Relaxed crystal structures

In2ZrSe3 (P21/m), relaxed in r2SCAN:
{"group": "P2_1/m", "cell": {"a": 9.356, "b": 3.885, "c": 9.575, "beta": 100.7}, "sites": [["In", "2e", -0.0155, 0.25, 0.1812], ["In", "2e", 0.7464, 0.25, 0.5477], ["Zr", "2e", 0.406, 0.25, 0.8251], ["Se", "2e", 0.15, 0.25, 0.6572], ["Se", "2e", 0.4932, 0.25, 0.3242], ["Se", "2e", 0.6777, 0.25, 0.0055]]}

CdBe2Se3 (Cmc21), relaxed in r2SCAN+rVV10:
{"group": "Cmc2_1", "cell": {"a": 11.558, "b": 6.68, "c": 6.275}, "sites": [["Be", "8b", 0.1725, 0.3409, 0], ["Cd", "4a", 0, 0.1766, 0.4952], ["Se", "8b", 0.1898, 0.3535, 0.358], ["Se", "4a", 0, 0.2116, 0.914]]}

Tl2GeSe3 (P-1), relaxed in r2SCAN+rVV10:
{"group": "P-1", "cell": {"a": 6.898, "b": 6.907, "c": 8.74, "alpha": 90.98, "beta": 110.94, "gamma": 113.92}, "sites": [["Tl", "2i", 0.1132, 0.4418, 0.3321], ["Tl", "2i", 0.2505, 0.1771, 0.894], ["Ge", "2i", 0.4326, 0.0485, 0.3127], ["Se", "2i", 0.224, 0.9651, 0.4929], ["Se", "2i", 0.2358, 0.7753, 0.08], ["Se", "2i", 0.4824, 0.6024, 0.7353]]}

Cd2ZnSe3 (Cmc21), relaxed in r2SCAN+rVV10:
{"group": "Cmc2_1", "cell": {"a": 12.596, "b": 7.292, "c": 6.861}, "sites": [["Cd", "8b", 0.1632, 0.3299, 0], ["Zn", "4a", 0, 0.1604, 0.4987], ["Se", "8b", 0.1575, 0.3243, 0.3852], ["Se", "4a", 0, 0.1471, 0.8564]]}
